Relaxed structures from a DFT study of interstitial C in Al7BN8 (Cm)

They can include metastable forms and reference structures, such as a clean host or a free molecule. Learned potentials proposed many of the starting structures, and made any amorphous part.

A periodic cell (Al42B6CN48, charge +2), relaxed in r2SCAN:
97
Lattice="9.7657 0 0.0055 4.8829 -9.1373 0.0027 -0.0177 0 -10.5579" pbc="T T T"
Al 5.006 -6.108 -10.54
N 12.898 -6.12 -10.537
N 7.983 -3.058 -10.536
N 3.104 -0.015 -10.501
Al 4.985 -0.011 -10.535
Al 2.422 -1.58 -9.779
Al 7.373 -7.636 -9.659
Al 12.244 -7.604 -9.671
Al 2.479 -4.636 -9.665
Al 7.316 -1.569 -9.68
N 10.322 -1.542 -9.672
N 5.506 -7.662 -9.615
N 10.35 -7.595 -9.629
N 5.469 -4.557 -9.638
N 10.363 -4.605 -9.629
Al 7.343 -4.535 -9.645
N 5.442 -1.566 -9.649
Al 4.895 -7.628 -7.878
Al 4.936 -4.616 -7.867
Al 9.811 -4.594 -7.863
Al 9.676 -1.695 -7.944
N 2.927 -1.629 -7.94
Al 4.929 -1.561 -7.879
Al 10.014 -7.584 -7.83
N 12.762 -7.532 -7.805
N 3.031 -4.77 -7.81
N 7.896 -4.413 -7.802
N 7.822 -1.695 -7.825
N 8.063 -7.58 -7.6
B 2.083 -0.562 -7.337
N 0.663 -0.184 -7.118
N 5.549 -6.142 -7.001
N 10.619 -6.07 -6.977
B 12.234 -6.083 -6.982
Al 2.441 -3.196 -6.993
N 5.665 -3.077 -7.016
N 10.379 -3.094 -6.999
B 7.291 -3.036 -7.016
N 5.509 -0.035 -6.998
Al 7.371 -0.049 -6.996
Al 7.367 -5.934 -6.889
C 7.769 -8.612 -6.71
N 8.001 -8.871 -5.36
N 12.768 -6.07 -5.4
N 7.848 -3.009 -5.394
N 12.872 -9.123 -5.26
Al 4.887 -6.083 -5.275
N 3.123 -3.008 -5.291
Al 5.004 -3.036 -5.26
Al 9.751 -3.035 -5.275
Al 0.085 -0.006 -5.262
Al 9.92 -9.082 -5.223
N 8.029 -5.998 -5.198
Al 9.909 -6.047 -5.227
N 5.515 -7.599 -4.372
Al 12.293 -7.609 -4.352
N 5.492 -4.582 -4.358
Al 2.504 -4.516 -4.363
N 5.483 -1.484 -4.352
Al 7.373 -1.48 -4.351
N 10.408 -1.518 -4.378
N 10.426 -7.579 -4.327
Al 7.37 -4.526 -4.322
N 10.394 -4.507 -4.346
Al 2.507 -1.553 -4.347
Al 7.379 -7.417 -4.25
Al 4.956 -7.629 -2.572
Al 9.868 -7.589 -2.553
Al 4.957 -4.555 -2.576
Al 9.843 -4.578 -2.576
Al 4.955 -1.524 -2.568
Al 9.855 -1.506 -2.58
N 12.817 -7.741 -2.518
N 7.945 -7.462 -2.468
N 7.925 -4.685 -2.495
N 3.042 -4.44 -2.535
N 3.047 -1.613 -2.534
N 7.933 -1.394 -2.525
N 10.591 -3.048 -1.752
N 5.551 -9.133 -1.712
Al 7.387 -9.12 -1.693
N 10.593 -9.131 -1.728
N 5.718 -6.092 -1.738
B 7.342 -6.076 -1.699
N 10.439 -6.078 -1.7
Al 12.278 -6.092 -1.704
B 2.447 -3.096 -1.731
N 5.542 -3.041 -1.724
Al 7.379 -3.038 -1.702
B 7.344 -0.002 -1.722
N 2.974 -3.098 -0.179
N 7.868 -6.09 -0.087
N 7.855 -0.014 -0.125
Al 9.765 -6.091 0.003
Al 4.87 -3.071 -0.018
Al 9.868 -3.085 -0.013
Al 9.754 -0.018 -0.003

A periodic cell (Al42B6CN48, charge +1, atomic moments summing to 0.6 μB), relaxed in r2SCAN:
97
Lattice="9.7657 0 0.0055 4.8829 -9.1373 0.0027 -0.0177 0 -10.5579" pbc="T T T"
N 12.885 -6.103 -10.547
N 8.004 -3.052 -10.54
Al 9.888 -3.048 -10.549
N 3.115 -0.015 -10.547
Al 4.99 -0.001 -10.536
Al 7.315 -4.607 -9.854
Al 7.355 -7.669 -9.672
Al 2.524 -4.591 -9.702
N 10.417 -4.602 -9.689
Al 2.457 -1.494 -9.658
N 5.478 -7.642 -9.642
N 10.348 -7.582 -9.629
Al 12.234 -7.576 -9.643
N 5.463 -4.556 -9.645
N 5.468 -1.549 -9.621
Al 7.347 -1.549 -9.633
N 10.34 -1.5 -9.635
N 8.171 -5.008 -8.068
Al 4.933 -7.598 -7.871
Al 9.812 -7.644 -7.859
Al 10.141 -4.654 -7.894
Al 4.911 -4.549 -7.854
Al 4.89 -1.47 -7.858
Al 9.81 -1.513 -7.855
N 7.896 -7.848 -7.816
N 12.799 -7.453 -7.792
N 2.983 -4.671 -7.813
C 7.613 -3.885 -7.821
N 7.89 -1.508 -7.769
N 2.985 -1.406 -7.806
N 5.679 -9.131 -7.014
N 10.397 -9.126 -6.978
N 10.626 -6.158 -6.983
N 5.544 -6.068 -7.009
B 12.233 -6.134 -6.967
N 10.364 -3.069 -7.014
Al 2.47 -3.023 -6.971
N 5.598 -2.966 -6.962
B 2.427 -0.037 -7.018
Al 12.233 -9.048 -6.948
Al 7.346 -6.337 -6.933
B 7.228 -2.748 -6.852
N 7.839 -9.134 -5.399
N 12.747 -6.079 -5.392
N 7.82 -2.96 -5.353
Al 4.987 -9.121 -5.256
Al 9.736 -9.124 -5.263
Al 4.87 -6.073 -5.273
N 8 -6.082 -5.266
Al 9.729 -3.027 -5.275
N 12.877 -9.1 -5.233
Al 9.882 -6.088 -5.249
N 3.085 -3.032 -5.247
Al 4.949 -3.014 -5.207
N 5.488 -7.573 -4.366
Al 7.364 -7.587 -4.351
N 10.363 -7.627 -4.351
N 5.476 -4.573 -4.362
Al 7.35 -4.573 -4.379
Al 2.468 -4.528 -4.365
N 10.35 -4.531 -4.371
Al 2.463 -1.539 -4.36
N 10.352 -1.533 -4.361
Al 12.243 -7.62 -4.343
N 5.466 -1.471 -4.332
Al 7.344 -1.427 -4.318
Al 4.939 -7.622 -2.586
Al 9.829 -7.603 -2.577
Al 4.945 -4.552 -2.58
Al 9.822 -4.573 -2.588
Al 4.932 -1.523 -2.562
Al 9.827 -1.501 -2.578
N 12.793 -7.733 -2.512
N 7.911 -7.499 -2.538
N 7.907 -4.682 -2.544
N 3.026 -4.436 -2.528
N 3.019 -1.65 -2.525
N 7.911 -1.371 -2.501
N 5.697 -6.09 -1.751
B 7.331 -6.125 -1.759
N 5.531 -9.128 -1.717
N 10.578 -9.129 -1.725
B 12.209 -9.13 -1.704
N 10.418 -6.085 -1.734
Al 12.256 -6.087 -1.711
B 2.444 -3.038 -1.738
N 5.539 -3.04 -1.712
Al 7.38 -3.025 -1.725
N 10.578 -3.038 -1.747
Al 2.487 -0.005 -1.711
N 7.86 -6.141 -0.209
N 12.731 -9.134 -0.106
N 2.983 -3.032 -0.138
Al 4.995 -6.115 0.001
Al 9.765 -6.099 -0.024
Al 4.872 -3.031 -0.004
Al 9.745 -0.001 -0.002

A periodic cell (Al42B6CN48, charge -2), relaxed in r2SCAN:
97
Lattice="9.7657 0 0.0055 4.8829 -9.1373 0.0027 -0.0177 0 -10.5579" pbc="T T T"
N 3.126 0 -10.545
Al 5.02 0.001 -10.539
Al 0.106 0 -10.368
Al 12.207 -7.653 -9.654
N 5.618 -7.553 -9.651
Al 7.447 -7.614 -9.651
Al 2.484 -4.633 -9.688
N 10.366 -4.593 -9.674
N 5.484 -4.543 -9.678
Al 7.369 -4.505 -9.685
Al 2.567 -1.525 -9.653
Al 7.323 -1.482 -9.66
N 10.298 -7.556 -9.62
N 5.415 -1.582 -9.622
N 10.504 -1.583 -9.649
N 13.248 -9.135 -9.3
Al 4.823 -7.635 -7.96
Al 9.705 -1.501 -7.96
N 3.006 -4.625 -7.85
Al 4.918 -4.601 -7.895
Al 9.801 -4.537 -7.891
N 7.926 -7.758 -7.794
Al 9.837 -7.6 -7.846
N 7.891 -4.515 -7.846
Al 4.956 -1.537 -7.847
N 3.045 -1.383 -7.795
N 12.698 -7.283 -7.742
N 7.814 -1.857 -7.745
Al 7.425 -0.001 -7.208
N 0.796 0.001 -7.074
B 2.43 -0.001 -7.054
N 5.494 -6.123 -7.036
Al 7.333 -6.128 -7.021
N 10.534 -6.034 -7.016
B 12.183 -6.049 -7.014
N 5.651 -3.104 -7.019
B 7.3 -3.09 -7.014
Al 2.45 -3.011 -7.024
N 10.376 -3.012 -7.034
N 5.558 0.001 -7.043
N 12.72 -6.041 -5.408
N 7.838 -3.1 -5.41
N 2.974 -0.001 -5.422
N 7.997 -0.001 -5.388
Al 4.85 -6.108 -5.321
N 7.973 -6.094 -5.281
Al 9.845 -6.062 -5.289
Al 4.963 -3.076 -5.291
N 3.091 -3.046 -5.285
Al 9.733 -3.031 -5.318
Al 0.105 0.001 -5.333
Al 4.877 0 -5.332
Al 12.236 -7.635 -4.505
Al 7.353 -1.506 -4.506
N 5.49 -7.607 -4.397
Al 7.361 -7.594 -4.404
N 10.349 -7.618 -4.419
N 5.466 -4.613 -4.383
Al 7.346 -4.611 -4.384
Al 2.465 -4.529 -4.386
N 10.351 -4.525 -4.38
Al 2.477 -1.546 -4.408
N 5.464 -1.519 -4.423
N 10.371 -1.53 -4.395
N 12.831 -7.73 -2.697
N 7.949 -1.413 -2.701
Al 4.964 -7.639 -2.614
Al 9.804 -7.556 -2.623
N 7.882 -7.485 -2.554
Al 4.941 -4.577 -2.609
Al 9.823 -4.56 -2.607
N 3.028 -4.457 -2.551
N 2.997 -1.655 -2.558
Al 4.92 -1.582 -2.626
Al 9.847 -1.498 -2.612
N 7.908 -4.683 -2.549
B 7.345 -0.001 -2.12
N 5.697 -6.094 -1.773
N 10.429 -6.063 -1.756
Al 12.267 -6.141 -1.754
N 5.546 -3.073 -1.757
Al 7.384 -2.997 -1.756
N 10.58 -3.041 -1.77
C 5.705 -0.001 -1.825
B 7.332 -6.075 -1.744
B 2.449 -3.062 -1.748
Al 2.486 -0.002 -1.7
N 5.479 -9.136 -1.648
N 6.906 -0.003 -0.719
N 7.889 -6.055 -0.178
N 3.004 -3.084 -0.182
N 12.909 -6.156 -0.022
Al 5.032 -6.1 -0.009
Al 9.773 -6.083 -0.032
Al 4.889 -3.053 -0.035
N 8.027 -2.982 -0.024
Al 9.915 -3.036 -0.005

A periodic cell (Al105B15CN120, charge +2), relaxed in r2SCAN:
241
Lattice="9.7746 -9.1373 5.2844 -9.7746 -9.1373 -5.2844 4.8652 -9.1373 -10.5552" pbc="T T T"
N -2.043 -19.854 -13.184
Al -4.856 -16.725 -13.174
Al 0.059 -22.888 -13.142
Al 0.079 -19.817 -13.137
Al 0.071 -13.666 -13.14
N -1.699 -16.651 -12.985
C -2.758 -18.813 -12.599
N 0.786 -21.336 -12.294
N 0.599 -18.279 -12.268
N -4.212 -15.266 -12.276
N 0.851 -15.177 -12.264
Al -2.378 -15.069 -12.205
B -1.941 -17.726 -11.978
N 2.962 -21.336 -10.675
N 2.99 -15.222 -10.678
N -1.922 -12.16 -10.679
Al 4.867 -21.337 -10.551
Al -4.897 -15.234 -10.557
Al -0.026 -12.173 -10.559
N 3.137 -24.388 -10.523
Al 0.125 -21.33 -10.533
N 3.104 -18.28 -10.531
Al 0.13 -18.235 -10.475
N -1.764 -18.086 -10.537
N -1.743 -15.166 -10.493
Al 0.14 -15.195 -10.511
N 3.101 -12.197 -10.542
N -4.253 -16.748 -9.665
Al 2.436 -10.705 -9.678
N 5.434 -10.693 -9.689
N 5.527 -25.948 -9.612
Al 2.485 -22.894 -9.642
N 5.494 -22.835 -9.627
N 0.614 -19.785 -9.624
Al 2.506 -19.785 -9.63
N 5.478 -19.837 -9.634
Al 2.533 -16.765 -9.624
N 0.662 -16.724 -9.601
N 5.479 -16.746 -9.635
N 5.48 -13.752 -9.641
N -4.275 -13.741 -9.643
Al -2.395 -13.684 -9.611
N 0.6 -13.655 -9.619
Al 2.473 -13.68 -9.642
N 0.574 -10.679 -9.638
Al -2.38 -16.599 -9.534
Al 4.792 -10.891 -7.968
Al 4.949 -22.864 -7.854
Al 4.951 -19.8 -7.851
Al 9.829 -19.802 -7.859
Al 9.832 -16.754 -7.857
Al 4.914 -13.782 -7.869
Al -4.818 -13.702 -7.863
Al -4.82 -10.679 -7.861
Al 0.051 -10.659 -7.856
N 3.038 -22.99 -7.795
N 7.926 -22.656 -7.798
N 7.91 -19.913 -7.801
Al 0.083 -19.815 -7.838
N 3.036 -19.684 -7.792
N 3.043 -16.887 -7.782
Al 4.952 -16.795 -7.849
Al 0.09 -16.733 -7.828
N 7.913 -16.646 -7.801
N 7.915 -13.896 -7.819
N -1.855 -13.824 -7.777
Al 0.06 -13.721 -7.841
N 3.01 -13.605 -7.8
N -6.738 -10.794 -7.795
N 2.954 -10.829 -7.823
N -1.863 -10.535 -7.795
N 3.042 -7.527 -7.803
N -1.833 -16.602 -7.747
N 5.67 -9.417 -7.156
N 0.662 -21.333 -6.993
Al 2.501 -21.332 -6.975
N 5.701 -21.334 -7.01
B 7.334 -21.288 -6.999
N 10.42 -21.305 -6.986
N 0.824 -18.279 -7.008
B 2.455 -18.283 -6.985
N 5.537 -18.296 -6.984
Al 7.373 -18.281 -6.976
N 10.583 -18.278 -7.009
N 5.702 -15.268 -7.009
B 7.331 -15.278 -7.002
N -4.065 -15.239 -7.024
B -2.431 -15.221 -6.965
N 0.654 -15.224 -6.97
Al 2.49 -15.245 -6.964
N 10.423 -15.246 -6.984
Al 7.302 -12.37 -6.969
N 5.485 -12.272 -7
B -7.319 -12.217 -7.036
N -4.233 -12.19 -6.998
Al -2.393 -12.179 -6.971
N 0.793 -12.194 -6.998
B 2.404 -12.215 -6.993
Al 2.469 -9.167 -6.998
N -4.078 -9.144 -7.01
B -2.445 -9.144 -7
N 0.641 -9.147 -6.993
N 2.976 -18.281 -5.391
N 12.734 -18.282 -5.39
N -1.914 -15.227 -5.38
N 7.856 -15.226 -5.4
N -6.792 -12.236 -5.444
N 2.963 -12.191 -5.399
N -1.923 -9.149 -5.398
N 2.984 -6.112 -5.407
N 3.137 -21.331 -5.252
Al 5.011 -21.321 -5.251
Al 4.874 -18.281 -5.27
N 8.006 -18.265 -5.252
Al 9.876 -18.271 -5.256
Al -0.012 -15.233 -5.259
Al 9.754 -15.239 -5.272
Al -4.892 -12.208 -5.29
Al 4.857 -12.205 -5.273
N 8.01 -12.158 -5.287
Al -0.024 -9.151 -5.28
N 3.143 -9.157 -5.284
Al -4.758 -9.146 -5.256
Al 0.128 -6.102 -5.266
Al 0.133 -18.279 -5.247
N 3.135 -15.232 -5.244
Al 5.01 -15.239 -5.248
N -1.768 -12.187 -5.242
Al 0.108 -12.194 -5.243
N -6.647 -9.156 -5.22
Al 4.99 -9.163 -5.232
Al -7.355 -10.713 -4.531
N 0.616 -19.832 -4.359
Al 2.496 -19.838 -4.364
Al 7.37 -19.751 -4.357
Al -2.391 -16.791 -4.359
Al 7.369 -16.783 -4.359
Al 2.497 -16.725 -4.357
Al 12.241 -16.736 -4.367
N -4.281 -13.695 -4.361
Al -2.397 -13.681 -4.355
Al 2.482 -13.749 -4.356
N 5.502 -13.681 -4.356
Al 7.382 -13.671 -4.354
N 10.375 -13.739 -4.354
N -4.304 -10.7 -4.351
Al -2.403 -10.7 -4.364
N 5.537 -10.687 -4.386
N 0.599 -10.64 -4.356
Al 2.474 -10.643 -4.371
N 0.605 -7.656 -4.367
Al 2.483 -7.662 -4.38
Al -7.232 -7.625 -4.357
N -4.267 -7.589 -4.368
Al -2.377 -7.585 -4.389
N 0.618 -4.558 -4.373
Al 2.494 -4.549 -4.377
N 5.491 -19.776 -4.35
N 5.492 -16.783 -4.349
N 0.616 -16.731 -4.349
N 10.37 -16.732 -4.348
N 0.604 -13.736 -4.342
Al 7.418 -10.673 -4.347
Al 0.077 -16.773 -2.575
Al 9.828 -16.774 -2.573
Al 4.962 -16.742 -2.573
Al 0.071 -13.705 -2.567
Al 4.958 -13.721 -2.578
Al 9.849 -13.704 -2.572
Al 0.067 -10.684 -2.577
Al 4.97 -10.656 -2.586
Al 0.068 -7.62 -2.587
Al 4.954 -7.636 -2.581
Al -4.651 -7.545 -2.576
Al 0.081 -4.598 -2.602
N -1.84 -16.885 -2.517
N 7.915 -16.881 -2.514
N 3.046 -16.63 -2.505
N 3.041 -13.839 -2.514
N -1.852 -13.587 -2.509
N 7.932 -13.577 -2.522
N -1.863 -10.796 -2.518
N 7.939 -10.775 -2.521
N 3.05 -10.545 -2.541
N 3.043 -7.758 -2.545
N -1.868 -7.496 -2.526
N -1.829 -4.693 -2.529
N 3.041 -4.463 -2.538
N 0.827 -3.069 -1.762
N 0.668 -18.285 -1.707
Al 2.508 -18.27 -1.701
Al -2.376 -15.243 -1.696
N 0.83 -15.241 -1.724
B 2.459 -15.234 -1.716
N 5.549 -15.228 -1.714
Al 7.388 -15.228 -1.705
N 10.6 -15.245 -1.736
B 12.221 -15.235 -1.707
B -2.427 -12.201 -1.716
N 0.66 -12.19 -1.712
Al 2.503 -12.187 -1.708
N 5.717 -12.184 -1.744
B 7.346 -12.186 -1.714
Al -2.379 -9.152 -1.706
N 0.82 -9.15 -1.742
B 2.457 -9.151 -1.729
N 5.555 -9.143 -1.726
Al 7.396 -9.133 -1.684
B -2.402 -6.06 -1.706
N 0.661 -6.11 -1.73
Al 2.502 -6.113 -1.722
Al -2.383 -3.046 -1.716
N 2.996 -15.229 -0.104
N 7.872 -12.184 -0.123
N 2.984 -9.15 -0.137
Al 0.149 -15.246 0.029
Al 4.896 -15.218 -0.002
N 8.028 -15.229 0.019
N 3.145 -12.182 0.015
Al 5.023 -12.181 0.018
Al 9.773 -12.191 0.006
Al 0.132 -9.154 0.017
Al 4.886 -9.146 -0.005
N 8.03 -9.14 0.035
Al 0.013 -6.113 -0.011
N 3.137 -6.121 0.005
Al 5.015 -6.109 0.019
Al 0.098 -3.104 -0.032
Al -0.016 -0.017 -0.008
Al 2.509 -13.66 0.912
N 5.511 -13.729 0.923
Al 7.393 -13.738 0.91
Al 2.499 -10.695 0.908
N 5.507 -10.637 0.919
Al 7.388 -10.631 0.918
N 5.502 -7.651 0.92
Al 2.5 -7.606 0.906
Al 2.494 -4.642 0.892
Al 9.852 -10.656 2.699
N 7.936 -10.537 2.762
B 7.345 -9.142 3.559

A periodic cell (Al105B15CN120, charge +4), relaxed in r2SCAN:
241
Lattice="9.7746 -9.1373 5.2844 -9.7746 -9.1373 -5.2844 4.8652 -9.1373 -10.5552" pbc="T T T"
Al -4.901 -18.266 -15.832
Al 0.079 -22.851 -13.126
Al 0.064 -19.789 -13.141
N -1.854 -19.661 -13.074
N -1.86 -16.874 -13.082
Al -4.812 -16.73 -13.139
N 0.817 -21.313 -12.29
B -2.442 -18.268 -12.277
N 0.65 -18.266 -12.27
N -4.225 -15.229 -12.265
Al -2.393 -15.229 -12.264
N 0.862 -15.229 -12.348
N 2.974 -21.33 -10.672
N -1.916 -18.269 -10.677
N -1.916 -12.189 -10.677
Al -0.038 -18.296 -10.569
N 3.168 -18.327 -10.568
Al -4.893 -15.229 -10.556
Al 0.137 -15.229 -10.554
Al -0.037 -12.162 -10.568
N 3.168 -12.131 -10.568
N 3.132 -24.366 -10.538
Al 0.125 -21.326 -10.536
Al 4.873 -21.329 -10.547
N -1.718 -15.229 -10.542
N 3.186 -15.229 -10.101
Al 2.441 -16.951 -9.714
Al 2.441 -13.506 -9.714
N 5.489 -25.912 -9.63
Al 2.49 -22.887 -9.647
N 5.489 -22.82 -9.63
N 0.616 -19.766 -9.634
Al 2.486 -19.81 -9.649
N 5.478 -19.83 -9.611
N 0.63 -16.786 -9.636
N 5.609 -16.756 -9.649
N -4.262 -16.717 -9.634
Al -2.389 -16.715 -9.646
N -4.262 -13.74 -9.634
Al -2.389 -13.743 -9.645
N 0.63 -13.672 -9.636
N 5.609 -13.701 -9.65
N 0.616 -10.692 -9.633
Al 2.486 -10.648 -9.649
N 5.478 -10.627 -9.611
C 3.323 -15.229 -8.742
N 3.261 -16.408 -8.056
N 3.261 -14.049 -8.056
Al 4.963 -22.865 -7.854
Al 0.04 -19.855 -7.874
Al 9.839 -19.806 -7.857
Al 5.21 -16.739 -7.868
Al -4.805 -13.699 -7.86
Al 5.21 -13.718 -7.868
Al -4.808 -10.677 -7.858
Al 0.039 -10.603 -7.874
N 3.046 -22.987 -7.804
N 7.915 -22.721 -7.797
N 7.92 -19.934 -7.789
Al 4.966 -19.803 -7.833
Al 0.081 -16.757 -7.843
Al 9.854 -16.745 -7.842
N -1.812 -16.634 -7.799
N 7.931 -16.638 -7.779
N -1.812 -13.824 -7.799
N 7.931 -13.82 -7.779
Al 0.081 -13.7 -7.843
N -6.726 -10.794 -7.785
Al 4.966 -10.655 -7.833
N -1.853 -10.537 -7.806
N 3.046 -7.471 -7.804
N 3.006 -19.688 -7.734
N 3.007 -10.77 -7.733
Al 2.489 -21.408 -6.956
N 0.657 -21.335 -6.992
N 5.703 -21.328 -7.003
B 7.332 -21.327 -6.993
N 10.424 -21.329 -6.986
N 0.861 -18.332 -6.983
N 5.538 -18.279 -6.988
Al 7.406 -18.3 -6.965
N 10.591 -18.283 -7.005
N -4.034 -15.229 -7.023
B -2.416 -15.229 -6.989
N 0.675 -15.229 -6.977
N 5.788 -15.229 -6.97
B 7.395 -15.229 -6.952
N 10.425 -15.229 -6.983
B -7.301 -12.186 -6.999
N -4.216 -12.189 -7.003
Al -2.385 -12.181 -6.985
N 5.538 -12.178 -6.988
Al 7.406 -12.158 -6.966
N 0.86 -12.126 -6.983
N -4.063 -9.142 -7.021
B -2.438 -9.139 -7.011
N 0.657 -9.123 -6.992
N 5.703 -9.13 -7.003
Al 2.489 -9.049 -6.956
B 2.315 -18.716 -6.756
Al 2.46 -15.228 -6.779
B 2.315 -11.741 -6.755
N 2.957 -18.337 -5.414
N 12.749 -18.265 -5.388
N -1.908 -15.229 -5.392
N 7.882 -15.229 -5.376
N -6.768 -12.16 -5.411
N 2.957 -12.12 -5.414
N -1.898 -9.15 -5.418
N 2.982 -6.091 -5.398
Al 4.886 -18.296 -5.273
Al 9.899 -18.27 -5.251
Al 9.779 -15.229 -5.261
Al -4.871 -12.169 -5.289
N -1.751 -12.185 -5.259
Al 4.887 -12.162 -5.273
N -6.634 -9.134 -5.253
Al -4.763 -9.143 -5.269
Al -0.005 -9.131 -5.276
Al 0.131 -6.091 -5.271
N 3.136 -21.342 -5.243
Al 5.017 -21.338 -5.246
Al 0.103 -18.285 -5.212
N 8.022 -18.288 -5.244
Al -0.028 -15.229 -5.244
N 3.165 -15.229 -5.165
Al 5.053 -15.229 -5.225
Al 0.103 -12.173 -5.212
N 8.022 -12.169 -5.244
N 3.136 -9.116 -5.243
Al 5.016 -9.119 -5.246
Al -2.401 -7.599 -4.458
N 5.489 -19.783 -4.357
Al 7.367 -19.773 -4.36
Al -2.399 -16.79 -4.359
N 5.49 -16.797 -4.361
Al 7.386 -16.795 -4.36
N 0.616 -16.73 -4.354
Al 12.265 -16.708 -4.362
N -4.279 -13.674 -4.359
Al -2.399 -13.668 -4.359
N 0.616 -13.727 -4.354
N 5.49 -13.661 -4.361
Al 7.386 -13.663 -4.361
N -4.265 -10.678 -4.36
Al -2.391 -10.691 -4.376
N 5.489 -10.675 -4.357
Al 7.367 -10.685 -4.36
Al -7.265 -10.617 -4.361
Al -7.277 -7.641 -4.376
N -4.27 -7.589 -4.377
N 0.611 -7.634 -4.358
Al 2.497 -7.626 -4.355
Al 2.497 -4.556 -4.355
N 0.612 -4.549 -4.358
Al 2.491 -19.893 -4.305
N 0.618 -19.834 -4.347
Al 2.484 -16.744 -4.315
N 10.387 -16.731 -4.349
Al 2.485 -13.713 -4.315
N 10.387 -13.727 -4.349
N 0.618 -10.624 -4.347
Al 2.491 -10.565 -4.305
Al 0.072 -16.766 -2.563
Al 9.838 -16.752 -2.578
Al 4.962 -16.748 -2.574
Al 0.072 -13.692 -2.563
Al 4.962 -13.709 -2.574
Al 9.838 -13.706 -2.578
Al 0.073 -10.671 -2.57
Al 4.966 -10.643 -2.574
Al -4.832 -7.655 -2.614
Al 0.09 -7.597 -2.591
Al 4.97 -7.62 -2.576
N -1.868 -7.437 -2.566
N -1.868 -4.746 -2.567
Al 0.09 -4.586 -2.591
Al -4.832 -4.528 -2.614
N -1.844 -16.883 -2.521
N 7.923 -16.884 -2.523
N 3.046 -16.642 -2.507
N 3.045 -13.816 -2.507
N -1.844 -13.575 -2.521
N 7.923 -13.574 -2.524
N -1.839 -10.778 -2.536
N 7.922 -10.783 -2.522
N 3.048 -10.527 -2.501
N 3.048 -7.737 -2.516
N 3.048 -4.445 -2.516
B -2.543 -6.091 -2.222
N 0.663 -18.281 -1.709
Al 2.502 -18.282 -1.687
Al -2.376 -15.229 -1.702
N 0.828 -15.229 -1.738
B 2.452 -15.229 -1.707
N 5.546 -15.229 -1.728
Al 7.384 -15.229 -1.729
N 10.6 -15.229 -1.734
B 12.229 -15.229 -1.715
B -2.425 -12.188 -1.72
N 0.663 -12.177 -1.709
Al 2.502 -12.176 -1.687
N 5.712 -12.178 -1.737
B 7.337 -12.182 -1.727
Al -2.385 -9.153 -1.739
N 0.826 -9.13 -1.743
B 2.473 -9.134 -1.715
N 5.558 -9.131 -1.719
Al 7.39 -9.139 -1.701
N 0.66 -6.092 -1.715
Al 2.528 -6.091 -1.713
N 0.826 -3.053 -1.743
Al -2.385 -3.03 -1.739
N 2.983 -15.229 -0.124
N 7.876 -12.171 -0.134
N 3.007 -9.16 -0.127
Al 0.14 -15.229 0.025
Al 4.876 -15.229 -0.016
N 8.026 -15.229 -0.003
N 3.14 -12.187 0.032
Al 5.011 -12.178 0.015
Al 9.77 -12.189 0.008
Al 0.198 -9.151 0.019
Al 4.904 -9.152 -0.005
N 8.023 -9.135 0.025
Al 0.236 -6.091 0.036
N 3.173 -6.092 0.008
Al 5.052 -6.092 0.016
Al 0.198 -3.031 0.019
Al 7.374 -13.721 0.826
Al 2.498 -13.679 0.909
N 5.504 -13.732 0.907
Al 2.509 -10.704 0.923
N 5.51 -10.643 0.925
Al 7.383 -10.629 0.908
Al 2.614 -7.605 0.901
N 5.496 -7.647 0.925
Al 2.615 -4.579 0.901
Al 9.848 -10.649 2.714
N 7.936 -10.543 2.748
B 7.349 -9.133 3.564
